Relaxed surfaces of Li3PaS4 (P2/c)

Miller indices refer to the conventional cell with roughly a = 6.5 Å, b = 7.6 Å, c = 6.7 Å, beta = 110.2°. A slab's termination, or an adsorbate's site, needn't be the most stable one. Unless it was free, the lattice is the bulk crystal's, which may come from another functional.

A (100) slab (12 Li, 4 Pa and 16 S atoms), relaxed in r2SCAN with the first 12 atoms held:
32
Lattice="6.6747 0 0 0 7.6234 0 0 0 27.7069" pbc="T T F"
S 1.605 0.95 12.349
S 5.024 2.951 12.266
S 1.686 4.672 12.266
S 4.943 6.674 12.349
Li 6.117 0.747 13.853
Li 2.78 2.709 13.853
Li 6.117 4.914 13.853
Li 2.78 6.877 13.853
S 3.954 0.95 15.358
S 0.536 2.951 15.441
S 3.873 4.672 15.441
S 0.617 6.674 15.358
Li 4.887 2.607 8.361
Li 1.55 5.017 8.361
S 2.708 3.052 9.223
S 6.046 4.571 9.223
S 6.129 0.916 9.334
S 2.791 6.707 9.334
Li 3.955 0.827 10.822
Pa 0.546 2.659 10.795
Pa 3.883 4.964 10.795
Li 0.617 6.796 10.822
Li 1.74 0.893 16.825
Li 5.078 6.731 16.825
Pa 5.004 2.711 16.916
Pa 1.666 4.912 16.916
S 2.775 2.904 18.322
S 6.112 4.719 18.322
S 5.859 0.939 18.557
S 2.522 6.684 18.557
Li 3.643 0.926 19.356
Li 0.306 6.697 19.356

A (010) slab (12 Li, 4 Pa and 16 S atoms), relaxed in r2SCAN:
32
Lattice="6.4968 0 0 -2.2871 6.2706 0 0 0 29.2534" pbc="T T F"
S 1.559 0.061 7.977
S 3.794 3.074 7.977
Li -0.572 1.568 8.28
Li 1.533 4.703 8.262
Li -1.715 4.703 9.626
Pa 2.677 1.568 9.653
S 0.52 3.157 9.928
S 2.546 6.249 9.928
S 1.708 0.003 11.696
S 3.645 3.132 11.696
Li -0.572 1.568 11.971
Pa 1.533 4.703 11.955
Li 2.677 1.568 13.699
S 0.435 3.182 13.681
S 2.631 6.224 13.681
Li -1.715 4.703 13.834
Li -0.572 1.568 15.419
S 1.579 0.047 15.573
S 3.774 3.088 15.573
Li 1.533 4.703 15.554
Pa 2.677 1.568 17.298
Li -1.715 4.703 17.282
S 0.565 3.138 17.558
S 2.501 6.268 17.558
S 1.663 0.022 19.325
S 3.69 3.113 19.325
Li -0.572 1.568 19.627
Pa 1.533 4.703 19.601
Li 2.677 1.568 20.992
Li -1.715 4.703 20.973
S 0.415 3.196 21.276
S 2.651 6.21 21.276

A (100) slab (12 Li, 4 Pa and 16 S atoms), relaxed in r2SCAN with the first 16 atoms held:
32
Lattice="6.6747 0 0 0 7.6234 0 0 0 26.2028" pbc="T T F"
Li 3.893 0.892 10.802
Pa 0.556 2.691 10.802
Pa 3.893 4.933 10.802
Li 0.556 6.731 10.802
S 1.605 0.95 12.349
S 5.024 2.951 12.266
S 1.686 4.672 12.266
S 4.943 6.674 12.349
Li 6.117 0.747 13.853
Li 2.78 2.709 13.853
Li 6.117 4.914 13.853
Li 2.78 6.877 13.853
S 3.954 0.95 15.358
S 0.536 2.951 15.441
S 3.873 4.672 15.441
S 0.617 6.674 15.358
Li 1.814 0.926 8.29
Li 4.964 2.788 8.3
Li 1.627 4.836 8.3
Li 5.151 6.697 8.29
S 6.257 0.968 8.947
S 2.92 6.656 8.947
S 2.773 2.92 9.091
S 6.11 4.704 9.091
Li 1.654 0.987 16.962
Pa 5.019 2.675 17.015
Pa 1.681 4.949 17.015
Li 4.992 6.636 16.962
S 6.125 0.828 18.33
S 2.795 2.971 18.336
S 6.132 4.652 18.336
S 2.788 6.796 18.33

A (110) slab (18 Li, 6 Pa and 24 S atoms), relaxed in r2SCAN:
48
Lattice="6.6747 0 0 2.2262 9.7657 0 0 0 31.0227" pbc="T T F"
S 3.693 7.096 7.944
S 7.167 9.007 9.066
Li 1.645 6.765 9.163
Li 3.795 1.315 9.436
Pa 4.961 7.745 9.907
S 1.629 0.576 10.149
S 6.235 5.497 10.154
Li 7.048 3.238 10.587
S 5.02 2.16 11.31
S 2.821 7.118 11.425
Pa 8.343 9.56 11.417
Li 4.196 4.543 11.521
S 1.858 3.671 12.449
Li 7.291 6.031 12.377
S 6.137 8.459 12.379
Li 2.723 1.157 12.552
S 0.475 0.234 13.733
Li 6.024 2.536 13.78
S 5.01 5.111 13.838
Li 3.97 7.734 13.756
Pa 2.775 4.008 14.805
S 3.821 1.681 14.942
S 1.659 6.473 14.936
Li 7.244 9.17 15.011
Li 1.657 0.596 16.012
S 7.242 3.293 16.087
S 5.079 8.084 16.08
Pa 6.126 5.757 16.218
S 3.891 4.655 17.185
Li 2.877 7.229 17.243
Li 4.931 2.032 17.267
S 8.426 9.532 17.289
Li 6.178 8.608 18.471
S 2.764 1.307 18.644
Li 1.61 3.735 18.646
S 7.043 6.095 18.574
Li 4.705 5.223 19.502
Pa 0.558 0.205 19.606
S 6.08 2.647 19.598
S 3.881 7.606 19.713
Li 1.853 6.528 20.435
S 2.666 4.269 20.869
S 7.272 9.19 20.873
Pa 3.94 2.02 21.116
Li 5.106 8.45 21.587
Li 7.256 3 21.859
S 1.734 0.759 21.957
S 5.208 2.67 23.079

A (10-1) slab (12 Li, 4 Pa and 16 S atoms), relaxed in r2SCAN with the first 16 atoms held:
32
Lattice="7.5526 0 0 0 7.6234 0 0 0 23.7175" pbc="T T F"
S 0.924 0.95 10.447
Pa 2.793 2.691 10.51
Li 6.57 2.709 10.51
S 4.643 4.672 10.459
Li 2.793 6.731 10.51
Li 6.57 6.877 10.51
S 4.662 0.95 10.573
S 0.944 4.672 10.561
S 6.511 6.674 13.144
Li 4.604 0.747 13.207
Li 0.828 0.892 13.207
S 2.677 2.951 13.156
Pa 0.828 4.933 13.207
Li 4.604 4.914 13.207
S 6.531 2.951 13.258
S 2.697 6.674 13.27
S 6.543 3.014 7.683
S 2.949 6.593 7.697
Pa 4.818 4.864 7.848
S 2.903 2.93 7.881
S 6.621 6.68 7.868
Li 0.93 0.744 7.986
Li 4.837 0.916 8.037
Li 0.897 4.855 7.982
Li 2.724 2.768 15.736
Li 6.337 6.707 15.68
Li 2.691 6.879 15.732
S 4.553 0.943 15.85
S 0.718 4.694 15.836
Pa 6.356 2.759 15.87
S 0.672 1.031 16.021
S 4.631 4.609 16.035
